Relaxed point defects in K4SbBi3O12 (R-3)

Each is one defect in a periodic cell, named by the atoms that it adds and removes. Nearby atoms may have rearranged, and its site needn't be the most stable one. Unless it was free, the lattice is the bulk crystal's, which may come from another functional.

Bi in place of one K atom (Bi13K15O48Sb4, charge +4), loosely relaxed in r2SCAN:
80
Lattice="-5.621 -9.7359 0 -11.2421 0 0 0 -6.4906 -12.1842" pbc="T T T"
K -14.105 -14.731 -11.674
K -8.287 -14.591 -11.676
K -5.611 -9.744 -11.741
K -11.33 -9.62 -11.671
O -11.779 -14.514 -10.459
O -9.642 -12.701 -10.453
O -12.28 -11.755 -10.456
O -6.746 -11.747 -10.355
O -3.299 -9.702 -10.364
O -6.795 -7.768 -10.357
O -15.302 -12.802 -10.313
O -9.061 -9.552 -10.309
O -3.73 -6.848 -10.306
O -6.29 -14.74 -9.785
O -12.173 -7.808 -9.778
O -9.619 -6.635 -9.769
Bi -14.018 -11.447 -9.292
Bi -8.522 -11.341 -9.285
Bi -5.553 -6.432 -9.288
Sb -11.236 -12.991 -9.248
Bi -5.688 -12.927 -8.92
Bi -2.804 -8.202 -8.923
Bi -8.349 -8.073 -8.925
Sb -11.242 -6.479 -8.661
O -12.857 -12.748 -8.112
O -10.221 -11.714 -8.102
O -5.022 -4.777 -8.104
O -7.417 -12.532 -7.852
O -4.396 -11.716 -7.857
O -13.502 -9.898 -7.87
O -4.502 -7.698 -7.857
O -7.148 -6.768 -7.862
O -7.978 -9.793 -7.842
O -10.12 -7.502 -7.294
O -12.7 -6.943 -7.312
O -10.919 -4.989 -7.309
K -11.205 -9.87 -6.652
K -5.63 -9.738 -6.581
K -8.324 -4.789 -6.646
K -2.932 -4.804 -6.649
K -13.977 -11.377 -5.697
K -8.488 -11.41 -5.685
K -5.627 -6.418 -5.695
Bi -11.241 -6.489 -5.53
O -9.551 -9.419 -4.424
O -12.13 -8.138 -4.388
O -3.374 -6.489 -4.424
O -9.371 -6.437 -4.383
O -12.218 -4.898 -4.379
O -9.544 -3.554 -4.421
O -11.73 -11.393 -4.331
O -6.253 -11.221 -4.285
O -15.262 -9.536 -4.294
O -6.595 -8.443 -4.295
O -6.744 -4.474 -4.326
O -3.99 -3.614 -4.325
Bi -8.382 -8.159 -3.232
Bi -14.12 -8.134 -3.23
Bi -11.22 -3.175 -3.226
Sb -5.616 -3.246 -3.19
Bi -11.123 -9.808 -3.064
Bi -2.925 -4.938 -3.059
Bi -8.427 -4.728 -3.063
Sb -5.62 -9.728 -3.038
O -12.941 -9.46 -2.104
O -7.829 -6.479 -2.099
O -1.711 -3.543 -2.095
O -4.684 -4.559 -1.982
O -7.217 -3.398 -1.984
O -4.948 -1.782 -1.982
O -7.252 -9.419 -1.945
O -10.001 -8.485 -1.886
O -4.536 -8.47 -1.945
O -13.59 -6.573 -1.88
O -10.127 -4.408 -1.88
O -10.699 -1.562 -1.943
K -11.234 -6.487 -0.594
K -5.61 -6.511 -0.513
K -8.454 -1.633 -0.516
K -2.797 -1.598 -0.515

Bi in place of one K atom (Bi13K15O48Sb4, charge +2), loosely relaxed in r2SCAN:
80
Lattice="-5.621 -9.7359 0 -11.2421 0 0 0 -6.4906 -12.1842" pbc="T T T"
K -14.038 -14.675 -11.692
K -8.404 -14.61 -11.672
K -11.282 -9.683 -11.698
K -5.627 -9.72 -11.679
O -6.133 -14.687 -10.373
O -15.17 -12.641 -10.445
O -6.756 -11.786 -10.441
O -8.999 -9.718 -10.358
O -12.199 -11.698 -10.273
O -3.357 -9.617 -10.319
O -12.337 -7.752 -10.278
O -9.564 -6.817 -10.274
O -9.67 -12.854 -10.229
O -6.775 -7.784 -10.198
O -3.937 -6.775 -10.203
O -11.91 -14.483 -10.133
Bi -8.462 -11.421 -9.233
Bi -14.009 -11.337 -9.236
Sb -11.225 -6.492 -9.216
Bi -5.588 -13.029 -9.131
Sb -11.26 -12.963 -8.988
Bi -8.482 -8.138 -8.975
Bi -2.769 -8.044 -8.961
Bi -5.655 -6.43 -9.028
O -10.278 -7.767 -7.951
O -1.555 -6.661 -7.952
O -10.617 -4.996 -8.022
O -12.883 -12.593 -7.917
O -7.287 -12.642 -7.933
O -10.138 -11.725 -7.929
O -4.416 -11.733 -7.944
O -7.935 -9.832 -7.873
O -13.513 -9.744 -7.849
O -7.247 -6.894 -7.65
O -5.185 -4.779 -7.746
O -4.457 -7.561 -7.624
K -5.609 -9.828 -6.676
K -11.215 -9.79 -6.583
K -8.476 -4.752 -6.642
K -2.79 -4.821 -6.629
K -8.457 -11.419 -5.685
K -14.005 -11.337 -5.681
K -11.211 -6.493 -5.679
Bi -5.63 -6.502 -5.391
O -8.894 -6.44 -4.364
O -11.785 -11.474 -4.271
O -6.231 -11.181 -4.279
O -15.274 -9.5 -4.31
O -9.567 -9.436 -4.33
O -12.354 -8.514 -4.327
O -6.497 -8.232 -4.265
O -3.674 -6.481 -4.321
O -12.448 -4.54 -4.317
O -9.516 -3.581 -4.33
O -3.988 -3.576 -4.281
O -6.557 -4.754 -4.235
Bi -14.077 -8.188 -3.176
Bi -8.436 -8.111 -3.16
Bi -11.262 -3.184 -3.168
Sb -5.575 -9.734 -3.06
Sb -5.589 -3.268 -3.15
Bi -11.231 -9.815 -2.999
Bi -8.447 -4.858 -3.001
Bi -2.849 -4.818 -2.994
O -7.248 -9.448 -2.05
O -13.477 -6.544 -1.982
O -7.234 -3.454 -2.038
O -10.642 -1.547 -1.953
O -12.978 -9.461 -1.86
O -4.537 -8.466 -1.939
O -10.172 -4.486 -1.856
O -4.635 -4.535 -1.915
O -1.689 -3.481 -1.857
O -4.986 -1.791 -1.926
O -10.074 -8.468 -1.842
O -7.897 -6.527 -1.835
K -5.597 -6.543 -0.481
K -11.247 -6.497 -0.416
K -8.47 -1.677 -0.432
K -2.796 -1.525 -0.425

Sb in place of one O atom (Bi12K16O47Sb5, charge +1, atomic moments summing to 1.7 μB), loosely relaxed in r2SCAN:
80
Lattice="-5.621 -9.7359 0 -11.2421 0 0 0 -6.4906 -12.1842" pbc="T T T"
K -14.066 -14.678 -11.793
K -5.489 -9.765 -11.768
K -8.238 -14.616 -11.656
K -11.367 -9.54 -11.748
O -3.913 -12.361 -10.922
O -2.997 -9.453 -10.625
O -6.911 -11.702 -10.404
O -3.919 -6.745 -10.402
O -11.884 -14.505 -10.3
O -11.923 -11.686 -10.339
O -6.864 -7.874 -10.338
O -9.192 -9.728 -10.218
O -12.18 -7.546 -10.23
O -6.018 -14.561 -10.144
O -9.535 -12.989 -10.091
O -9.499 -6.547 -9.998
Bi -13.793 -11.25 -9.537
Bi -5.368 -12.74 -9.383
Bi -5.673 -6.512 -9.237
Bi -8.535 -11.43 -9.099
Bi -2.718 -7.97 -9.118
Sb -11.251 -13.074 -9.029
Bi -8.522 -8.131 -8.963
Sb -11.202 -6.371 -8.971
O -12.934 -12.688 -8.058
O -13.532 -9.692 -7.979
O -4.477 -7.732 -7.966
O -1.618 -6.609 -7.899
O -5.257 -4.903 -7.888
O -10.196 -11.836 -7.848
O -7.958 -9.855 -7.817
O -10.275 -7.724 -7.819
O -7.214 -6.989 -7.8
O -7.247 -12.625 -7.57
O -10.756 -4.931 -7.485
K -11.24 -9.802 -6.607
K -3.076 -4.92 -6.587
K -5.701 -9.523 -6.522
K -8.181 -4.948 -6.547
Sb -5.671 -13.058 -6.395
K -13.871 -11.227 -5.657
K -5.533 -6.471 -5.573
K -8.665 -11.414 -5.496
K -11.401 -6.72 -5.459
O -0.965 -4.139 -4.87
O -3.186 -6.619 -4.402
O -11.719 -11.518 -4.276
O -15.331 -9.538 -4.252
O -9.622 -9.377 -4.297
O -12.4 -8.782 -4.338
O -4.084 -3.722 -4.324
O -9.514 -3.473 -4.319
O -6.313 -11.131 -4.221
O -6.661 -8.363 -4.204
O -9.082 -6.403 -4.242
O -6.752 -4.602 -4.228
Sb -5.633 -3.346 -3.154
Bi -14.045 -8.262 -3.141
Bi -8.462 -8.091 -3.109
Bi -11.22 -3.062 -3.121
Bi -11.227 -9.9 -2.96
Sb -5.655 -9.637 -3.012
Bi -2.904 -4.976 -2.97
Bi -8.444 -4.815 -2.975
O -1.644 -3.472 -1.979
O -7.243 -9.334 -1.865
O -4.546 -8.414 -1.923
O -4.717 -4.634 -1.928
O -7.234 -3.447 -1.923
O -4.946 -1.883 -1.939
O -10.682 -1.446 -1.886
O -12.978 -9.583 -1.822
O -10.071 -8.573 -1.771
O -13.409 -6.704 -1.844
O -8.025 -6.49 -1.757
O -10.176 -4.398 -1.836
K -5.713 -6.57 -0.594
K -2.802 -1.462 -0.586
K -11.105 -6.514 -0.449
K -8.491 -1.741 -0.399

Sb in place of one O atom (Bi12K16O47Sb5, charge +3), loosely relaxed in r2SCAN:
80
Lattice="-5.621 -9.7359 0 -11.2421 0 0 0 -6.4906 -12.1842" pbc="T T T"
K -14.068 -14.662 -11.787
K -5.531 -9.727 -11.761
K -11.267 -9.461 -11.777
K -8.203 -14.649 -11.678
O -15.03 -12.313 -10.754
O -3.012 -9.485 -10.675
O -11.836 -14.482 -10.377
O -11.827 -11.639 -10.433
O -6.881 -7.839 -10.382
O -3.939 -6.782 -10.435
O -6.823 -11.685 -10.336
O -9.148 -9.73 -10.257
O -12.225 -7.572 -10.221
O -6.019 -14.547 -10.076
O -9.473 -12.993 -10.116
O -9.54 -6.567 -10.02
Bi -13.673 -11.199 -9.673
Bi -5.699 -6.501 -9.276
Bi -5.366 -12.758 -9.245
Sb -11.205 -13.069 -9.109
Bi -8.507 -11.41 -9.121
Bi -2.762 -7.97 -9.127
Bi -8.52 -8.13 -8.991
Sb -11.222 -6.402 -8.959
O -13.011 -12.641 -8.275
O -13.707 -9.836 -8.058
O -4.491 -7.706 -7.971
O -10.219 -11.824 -7.901
O -1.627 -6.694 -7.861
O -5.324 -4.874 -7.919
O -7.954 -9.842 -7.832
O -10.273 -7.75 -7.834
O -7.228 -6.962 -7.839
O -7.199 -12.607 -7.565
O -10.799 -4.952 -7.45
K -11.318 -9.806 -6.66
K -3.112 -4.92 -6.659
K -5.663 -9.575 -6.578
K -8.153 -4.888 -6.615
Sb -0.103 -3.409 -6.258
K -13.874 -11.259 -5.622
K -5.612 -6.501 -5.604
K -8.655 -11.298 -5.544
K -11.263 -6.779 -5.452
O -1.037 -4.27 -4.713
O -12.454 -8.753 -4.38
O -3.246 -6.517 -4.409
O -9.544 -3.525 -4.362
O -11.659 -11.468 -4.305
O -15.327 -9.536 -4.268
O -9.661 -9.284 -4.346
O -6.664 -8.439 -4.256
O -8.954 -6.382 -4.303
O -6.677 -4.526 -4.267
O -3.959 -3.635 -4.289
O -6.281 -11.213 -4.223
Bi -14.065 -8.224 -3.177
Sb -5.594 -3.282 -3.16
Bi -8.433 -8.077 -3.133
Bi -11.197 -3.106 -3.083
Bi -11.221 -9.829 -2.984
Sb -5.651 -9.655 -3.033
Bi -2.902 -4.948 -3.043
Bi -8.379 -4.813 -3.01
O -4.548 -8.381 -1.957
O -4.646 -4.599 -1.956
O -1.677 -3.605 -2.005
O -7.233 -9.345 -1.892
O -13.387 -6.57 -1.95
O -7.198 -3.431 -1.948
O -4.969 -1.819 -1.937
O -10.701 -1.459 -1.878
O -12.962 -9.466 -1.83
O -10.044 -8.532 -1.797
O -7.939 -6.478 -1.796
O -10.113 -4.39 -1.835
K -2.786 -1.498 -0.634
K -11.08 -6.502 -0.507
K -5.655 -6.51 -0.534
K -8.438 -1.687 -0.447

Sb in place of one O atom (Bi12K16O47Sb5, charge +5), loosely relaxed in r2SCAN:
80
Lattice="-5.621 -9.7359 0 -11.2421 0 0 0 -6.4906 -12.1842" pbc="T T T"
K -14.118 -14.671 -11.803
K -5.543 -9.74 -11.808
K -8.419 -14.496 -11.652
K -11.364 -9.725 -11.736
O -6.608 -11.75 -10.447
O -9.024 -9.731 -10.414
O -3.34 -9.636 -10.369
O -12.314 -7.729 -10.36
O -9.589 -6.788 -10.356
O -11.91 -14.638 -10.264
O -6.16 -14.638 -10.344
O -15.101 -12.716 -10.311
O -6.764 -7.961 -10.271
O -3.91 -6.746 -10.314
O -12.324 -11.816 -10.248
O -9.723 -12.673 -9.8
Bi -8.238 -11.284 -9.305
Sb -11.231 -6.479 -9.26
Bi -14.086 -11.273 -9.184
Sb -11.467 -13.162 -9.131
Bi -5.553 -13.068 -9.067
Bi -8.518 -8.072 -9.073
Bi -2.725 -8.041 -9.07
Bi -5.626 -6.609 -9.139
O -10.251 -7.705 -7.999
O -1.525 -6.728 -7.988
O -10.643 -5.018 -7.983
O -7.335 -12.589 -7.94
O -4.441 -11.718 -7.866
O -13.448 -9.749 -7.901
O -7.286 -6.833 -7.863
O -8.142 -9.8 -7.837
O -4.418 -7.707 -7.821
O -5.214 -4.734 -7.779
O -12.658 -12.501 -7.701
K -5.64 -9.702 -6.601
K -11.219 -9.516 -6.561
K -2.685 -4.975 -6.627
K -8.513 -4.883 -6.576
Sb -11.051 -12.815 -5.976
K -14.238 -11.306 -5.556
K -5.678 -6.673 -5.575
K -11.189 -6.42 -5.604
K -8.136 -11.266 -5.546
O -6.466 -4.239 -4.766
O -11.723 -11.479 -4.461
O -4.033 -3.428 -4.375
O -9.569 -9.472 -4.285
O -12.341 -8.454 -4.327
O -8.814 -6.504 -4.321
O -3.385 -6.399 -4.335
O -12.435 -4.449 -4.329
O -9.541 -3.675 -4.261
O -6.03 -11.214 -4.245
O -15.281 -9.419 -4.247
O -6.627 -8.579 -4.219
Bi -14.088 -8.106 -3.161
Bi -8.334 -8.199 -3.095
Bi -11.28 -3.168 -3.1
Sb -5.633 -3.234 -3.113
Bi -11.229 -9.679 -3.009
Sb -5.56 -9.737 -2.951
Bi -2.806 -4.866 -3.023
Bi -8.609 -4.963 -2.914
O -4.668 -4.554 -2.053
O -7.278 -3.558 -2.133
O -5.13 -1.735 -1.974
O -12.956 -9.422 -1.876
O -4.504 -8.461 -1.871
O -1.782 -3.447 -1.877
O -7.191 -9.444 -1.829
O -10.022 -8.448 -1.813
O -13.524 -6.517 -1.848
O -7.86 -6.53 -1.781
O -10.281 -4.55 -1.778
O -10.648 -1.58 -1.845
K -11.319 -6.582 -0.466
K -5.545 -6.539 -0.493
K -8.414 -1.672 -0.495
K -2.864 -1.486 -0.466

Sb in place of one O atom (Bi12K16O47Sb5, charge +7), loosely relaxed in r2SCAN:
80
Lattice="-5.621 -9.7359 0 -11.2421 0 0 0 -6.4906 -12.1842" pbc="T T T"
K -5.553 -9.681 -11.937
K -14.042 -14.694 -11.79
K -8.375 -14.52 -11.725
K -11.424 -9.678 -11.746
O -15.109 -12.652 -10.455
O -6.537 -11.637 -10.467
O -3.329 -9.552 -10.548
O -6.153 -14.556 -10.39
O -9.161 -9.738 -10.376
O -6.932 -8.052 -10.36
O -12.357 -7.621 -10.446
O -4.005 -6.748 -10.424
O -9.638 -6.738 -10.343
O -12.257 -11.841 -10.063
O -11.9 -14.599 -9.955
O -9.58 -12.729 -9.705
Bi -14.138 -11.174 -9.382
Bi -8.171 -11.2 -9.327
Bi -5.723 -6.803 -9.285
Sb -11.299 -6.405 -9.287
Bi -2.744 -7.989 -9.171
Bi -5.517 -13.017 -9.118
Bi -8.656 -8.06 -9.057
Sb -11.286 -13.101 -8.968
O -13.419 -9.726 -8.07
O -1.643 -6.641 -8.068
O -4.499 -7.858 -7.976
O -10.379 -7.658 -7.995
O -10.743 -4.969 -7.985
O -7.194 -12.393 -7.926
O -15.504 -11.783 -7.918
O -7.298 -6.826 -7.922
O -8.22 -9.747 -7.824
O -12.111 -12.207 -7.373
O -5.013 -4.521 -7.413
K -5.712 -9.865 -6.657
K -11.208 -9.632 -6.612
K -2.423 -4.768 -6.596
K -8.682 -5.006 -6.531
Sb -5.654 -3.45 -5.893
K -14.182 -11.108 -5.617
K -5.421 -6.875 -5.633
K -11.351 -6.604 -5.595
K -8.265 -11.198 -5.503
O -4.122 -3.553 -4.688
O -11.754 -11.734 -4.626
O -6.549 -4.571 -4.607
O -12.457 -8.677 -4.372
O -6.107 -11.187 -4.263
O -9.668 -9.414 -4.285
O -4.161 -9.328 -4.311
O -6.746 -8.56 -4.294
O -9.035 -6.45 -4.283
O -3.204 -6.42 -4.348
O -12.295 -4.459 -4.316
O -9.412 -3.509 -4.253
Bi -14.121 -8.177 -3.15
Bi -8.403 -8.115 -3.13
Sb -5.563 -3.284 -3.125
Bi -11.198 -3.095 -3.122
Sb -5.656 -9.673 -2.998
Bi -2.596 -4.972 -2.983
Bi -8.552 -4.893 -2.957
Bi -11.244 -9.627 -2.943
O -4.483 -4.529 -2.135
O -7.155 -3.574 -2.084
O -5.013 -1.729 -2.121
O -12.998 -9.513 -1.852
O -7.252 -9.345 -1.86
O -4.549 -8.425 -1.899
O -1.696 -3.476 -1.876
O -10.717 -1.479 -1.861
O -10.066 -8.381 -1.788
O -13.391 -6.633 -1.839
O -7.835 -6.476 -1.841
O -10.179 -4.415 -1.77
K -5.54 -6.475 -0.55
K -2.816 -1.471 -0.577
K -8.525 -1.764 -0.52
K -11.205 -6.447 -0.396

Sb in place of one O atom (Bi12K16O47Sb5, charge -1), loosely relaxed in r2SCAN:
80
Lattice="-5.621 -9.7359 0 -11.2421 0 0 0 -6.4906 -12.1842" pbc="T T T"
K -13.983 -14.728 -11.685
K -5.587 -9.632 -11.596
K -11.309 -9.539 -11.605
O -1.357 -7.42 -10.696
O -9.709 -6.871 -10.573
O -6.527 -14.539 -10.39
O -15.03 -12.705 -10.352
O -6.685 -11.655 -10.423
O -9.034 -9.754 -10.428
O -12.077 -11.702 -10.303
O -3.228 -9.725 -10.251
O -6.933 -7.779 -10.262
O -4.005 -6.302 -10.305
O -9.375 -13.198 -10.2
O -11.948 -14.427 -10.145
Sb -11.302 -6.463 -9.645
Bi -8.35 -11.292 -9.286
Sb -11.194 -12.96 -9.075
Bi -13.907 -11.429 -9.139
Bi -5.758 -6.483 -9.145
Sb -2.881 -4.938 -9.087
Bi -5.495 -12.973 -8.971
Bi -8.589 -8.073 -8.867
Bi -2.614 -8.186 -8.833
O -10.148 -11.571 -8.188
O -11.508 -7.772 -8.232
O -10.6 -5.278 -8.23
O -7.75 -12.955 -8.036
O -4.699 -4.702 -8.014
O -12.702 -12.739 -7.895
O -7.674 -9.934 -7.889
O -4.671 -7.67 -7.859
O -7.323 -6.491 -7.821
O -15.388 -11.851 -7.681
O -13.422 -9.979 -7.729
K -11.16 -9.809 -6.616
K -5.393 -9.812 -6.583
K -8.612 -4.628 -6.628
K -2.923 -4.832 -6.038
K -8.399 -11.335 -5.659
K -11.125 -6.583 -5.702
K -5.786 -6.487 -5.621
K -13.879 -11.385 -5.513
O -9.637 -9.322 -4.463
O -8.769 -6.379 -4.426
O -6.569 -8.616 -4.348
O -12.46 -8.487 -4.32
O -11.648 -11.411 -4.245
O -6.201 -11.396 -4.223
O -15.265 -9.638 -4.173
O -6.516 -4.447 -4.181
O -9.46 -3.6 -4.249
O -3.532 -6.46 -4.112
O -12.349 -4.737 -4.106
O -3.808 -3.441 -4.012
Bi -8.346 -8.124 -3.318
Bi -14.173 -8.202 -3.072
Sb -5.66 -9.861 -3.031
Bi -11.243 -9.705 -3.037
Bi -8.254 -4.834 -2.984
Bi -11.178 -3.314 -3.05
Sb -5.516 -3.17 -3.024
Bi -2.817 -4.91 -2.771
O -7.392 -9.627 -2.09
O -10.078 -8.279 -2.018
O -7.669 -6.588 -1.956
O -4.694 -8.529 -1.892
O -7.138 -3.411 -1.868
O -10.691 -1.617 -1.852
O -12.974 -9.455 -1.826
O -9.973 -4.537 -1.765
O -5.002 -1.625 -1.845
O -13.607 -6.646 -1.676
O -4.58 -4.405 -1.716
O -12.769 -3.694 -1.643
K -11.24 -6.456 -0.433
K -5.503 -6.479 -0.385
K -2.837 -1.757 -0.449
K -8.468 -1.703 -0.411
K -8.327 -8.327 -0.032

Sb in place of one O atom (Bi12K16O47Sb5, charge +2, atomic moments summing to 0.9 μB), loosely relaxed in r2SCAN:
80
Lattice="-5.621 -9.7359 0 -11.2421 0 0 0 -6.4906 -12.1842" pbc="T T T"
K -14.076 -14.651 -11.775
K -5.484 -9.758 -11.726
K -11.367 -9.538 -11.727
K -8.221 -14.629 -11.628
O -3.935 -12.354 -10.901
O -2.993 -9.449 -10.637
O -6.897 -11.71 -10.383
O -6.873 -7.869 -10.353
O -3.937 -6.753 -10.41
O -11.897 -14.498 -10.303
O -11.925 -11.685 -10.346
O -9.194 -9.73 -10.233
O -12.202 -7.541 -10.239
O -6.017 -14.556 -10.113
O -9.539 -12.993 -10.095
O -9.509 -6.551 -9.998
Bi -13.801 -11.238 -9.548
Bi -5.366 -12.74 -9.351
Bi -5.69 -6.51 -9.245
Bi -8.542 -11.423 -9.115
Bi -2.736 -7.969 -9.119
Sb -11.258 -13.07 -9.034
Bi -8.518 -8.139 -8.975
Sb -11.212 -6.392 -8.973
O -12.937 -12.652 -8.06
O -13.608 -9.705 -7.975
O -4.484 -7.706 -7.958
O -10.191 -11.844 -7.851
O -1.618 -6.633 -7.882
O -5.292 -4.898 -7.888
O -7.941 -9.863 -7.833
O -10.282 -7.755 -7.837
O -7.226 -6.991 -7.806
O -7.256 -12.646 -7.531
O -10.761 -4.964 -7.461
K -11.29 -9.821 -6.654
K -5.673 -9.555 -6.566
K -8.162 -4.929 -6.569
K -3.109 -4.93 -6.631
Sb -0.105 -3.401 -6.349
K -13.867 -11.243 -5.659
K -5.577 -6.502 -5.605
K -8.662 -11.353 -5.532
K -11.32 -6.774 -5.479
O -1.011 -4.24 -4.748
O -3.211 -6.534 -4.39
O -11.691 -11.507 -4.268
O -15.332 -9.525 -4.258
O -9.641 -9.344 -4.305
O -12.428 -8.769 -4.35
O -9.022 -6.396 -4.262
O -3.989 -3.679 -4.266
O -9.498 -3.487 -4.322
O -6.301 -11.172 -4.219
O -6.666 -8.399 -4.219
O -6.691 -4.59 -4.211
Bi -14.048 -8.245 -3.157
Bi -8.455 -8.085 -3.108
Sb -5.618 -3.321 -3.127
Bi -11.209 -3.093 -3.123
Bi -11.22 -9.871 -2.958
Sb -5.659 -9.647 -3.017
Bi -2.907 -4.969 -3.01
Bi -8.418 -4.819 -2.978
O -1.7 -3.576 -2.035
O -7.232 -9.327 -1.861
O -4.533 -8.396 -1.94
O -13.373 -6.588 -1.924
O -4.654 -4.633 -1.931
O -7.211 -3.46 -1.904
O -4.957 -1.86 -1.916
O -10.717 -1.467 -1.88
O -12.971 -9.511 -1.815
O -10.066 -8.557 -1.77
O -8.018 -6.485 -1.756
O -10.175 -4.401 -1.842
K -5.721 -6.558 -0.572
K -2.786 -1.476 -0.587
K -11.081 -6.511 -0.424
K -8.48 -1.718 -0.398

Sb in place of one O atom (Bi12K16O47Sb5, charge +4, atomic moments summing to 0.8 μB), loosely relaxed in r2SCAN:
80
Lattice="-5.621 -9.7359 0 -11.2421 0 0 0 -6.4906 -12.1842" pbc="T T T"
K -14.074 -14.612 -11.777
K -11.346 -9.386 -11.775
K -8.131 -14.656 -11.667
K -5.521 -9.753 -11.743
O -3.819 -12.265 -10.674
O -2.98 -9.436 -10.66
O -11.817 -11.617 -10.457
O -11.835 -14.482 -10.394
O -9.171 -9.633 -10.353
O -6.87 -7.819 -10.399
O -3.902 -6.739 -10.413
O -9.488 -12.949 -10.214
O -6.79 -11.668 -10.23
O -12.218 -7.49 -10.206
O -9.528 -6.481 -9.985
O -6.029 -14.467 -9.919
Bi -13.65 -11.158 -9.67
Bi -8.588 -11.312 -9.266
Bi -5.673 -6.494 -9.287
Sb -11.203 -13.065 -9.148
Bi -5.335 -12.699 -9.084
Bi -2.733 -7.935 -9.098
Bi -8.509 -8.075 -9.017
Sb -11.208 -6.374 -8.921
O -12.972 -12.603 -8.279
O -13.655 -9.802 -8.05
O -4.479 -7.71 -7.973
O -5.293 -4.858 -7.95
O -10.168 -11.838 -7.946
O -7.998 -9.837 -7.904
O -10.262 -7.753 -7.846
O -7.193 -6.974 -7.844
O -1.598 -6.655 -7.811
O -6.981 -12.548 -7.296
O -10.681 -4.941 -7.311
K -11.286 -9.835 -6.677
K -8.046 -4.866 -6.658
K -5.705 -9.622 -6.644
K -3.118 -4.858 -6.638
Sb -11.274 -3.553 -6.038
K -8.65 -11.274 -5.569
K -13.866 -11.23 -5.645
K -5.603 -6.565 -5.617
K -11.241 -6.875 -5.446
O -12.305 -4.399 -4.586
O -9.729 -3.566 -4.569
O -9.708 -9.279 -4.369
O -12.509 -8.784 -4.393
O -3.285 -6.512 -4.391
O -11.657 -11.463 -4.333
O -6.255 -11.323 -4.275
O -15.345 -9.554 -4.3
O -6.701 -8.531 -4.319
O -8.923 -6.425 -4.349
O -6.664 -4.523 -4.325
O -3.938 -3.599 -4.25
Bi -14.105 -8.224 -3.185
Bi -8.432 -8.14 -3.154
Sb -5.615 -3.267 -3.182
Sb -5.658 -9.7 -3.081
Bi -8.332 -4.894 -3.06
Bi -11.258 -9.826 -2.995
Bi -2.947 -4.961 -3.004
Bi -11.26 -3.148 -3.017
O -4.597 -8.413 -1.986
O -4.722 -4.602 -1.962
O -7.271 -3.42 -2.027
O -7.248 -9.445 -1.947
O -13.456 -6.581 -1.915
O -10.093 -4.469 -1.939
O -1.722 -3.619 -1.926
O -5.066 -1.819 -1.918
O -10.679 -1.488 -1.906
O -12.977 -9.426 -1.827
O -10.033 -8.564 -1.806
O -7.871 -6.532 -1.847
K -2.9 -1.463 -0.618
K -11.105 -6.533 -0.527
K -5.618 -6.531 -0.477
K -8.412 -1.659 -0.469

Sb in place of one O atom (Bi12K16O47Sb5, charge +6, atomic moments summing to 0.8 μB), loosely relaxed in r2SCAN:
80
Lattice="-5.621 -9.7359 0 -11.2421 0 0 0 -6.4906 -12.1842" pbc="T T T"
K -5.547 -9.674 -11.892
K -14.052 -14.68 -11.785
K -8.383 -14.531 -11.716
K -11.421 -9.68 -11.738
O -6.549 -11.633 -10.452
O -3.31 -9.574 -10.531
O -6.161 -14.55 -10.386
O -15.116 -12.649 -10.443
O -9.16 -9.717 -10.378
O -12.353 -7.621 -10.447
O -4.003 -6.766 -10.424
O -6.928 -8.03 -10.346
O -9.636 -6.722 -10.336
O -12.22 -11.825 -10.093
O -11.943 -14.601 -9.976
O -9.578 -12.783 -9.743
Bi -14.1 -11.191 -9.351
Bi -8.204 -11.22 -9.319
Bi -5.723 -6.781 -9.259
Sb -11.303 -6.399 -9.29
Bi -2.747 -7.996 -9.169
Bi -5.518 -13.005 -9.109
Bi -8.656 -8.06 -9.052
Sb -11.293 -13.115 -8.989
O -1.654 -6.625 -8.08
O -13.409 -9.703 -8.043
O -4.498 -7.867 -7.965
O -10.396 -7.662 -8.003
O -10.746 -4.97 -7.983
O -7.179 -12.385 -7.9
O -15.497 -11.789 -7.896
O -7.314 -6.845 -7.89
O -8.251 -9.752 -7.812
O -12.179 -12.26 -7.396
O -5.03 -4.554 -7.433
K -5.726 -9.874 -6.676
K -11.183 -9.658 -6.639
K -8.667 -4.96 -6.563
K -2.428 -4.766 -6.609
Sb -5.62 -3.434 -5.894
K -14.156 -11.092 -5.626
K -5.439 -6.869 -5.645
K -11.341 -6.607 -5.62
K -8.266 -11.21 -5.511
O -11.724 -11.71 -4.597
O -6.54 -4.545 -4.59
O -4.095 -3.569 -4.626
O -12.455 -8.673 -4.385
O -3.214 -6.427 -4.361
O -6.119 -11.187 -4.257
O -9.659 -9.41 -4.3
O -4.156 -9.341 -4.305
O -6.738 -8.553 -4.289
O -9.023 -6.444 -4.301
O -12.291 -4.469 -4.323
O -9.412 -3.495 -4.267
Bi -14.118 -8.172 -3.155
Bi -8.406 -8.112 -3.136
Sb -5.557 -3.284 -3.112
Bi -11.197 -3.102 -3.127
Sb -5.655 -9.676 -2.996
Bi -11.243 -9.644 -2.966
Bi -2.619 -4.958 -3.004
Bi -8.534 -4.883 -2.98
O -4.493 -4.535 -2.106
O -7.158 -3.56 -2.077
O -5.003 -1.729 -2.102
O -12.997 -9.507 -1.862
O -7.259 -9.353 -1.866
O -4.554 -8.416 -1.905
O -13.398 -6.619 -1.855
O -7.834 -6.474 -1.853
O -1.695 -3.475 -1.888
O -10.709 -1.482 -1.866
O -10.074 -8.382 -1.808
O -10.169 -4.423 -1.789
K -2.81 -1.481 -0.557
K -5.549 -6.475 -0.526
K -8.519 -1.751 -0.502
K -11.208 -6.448 -0.409
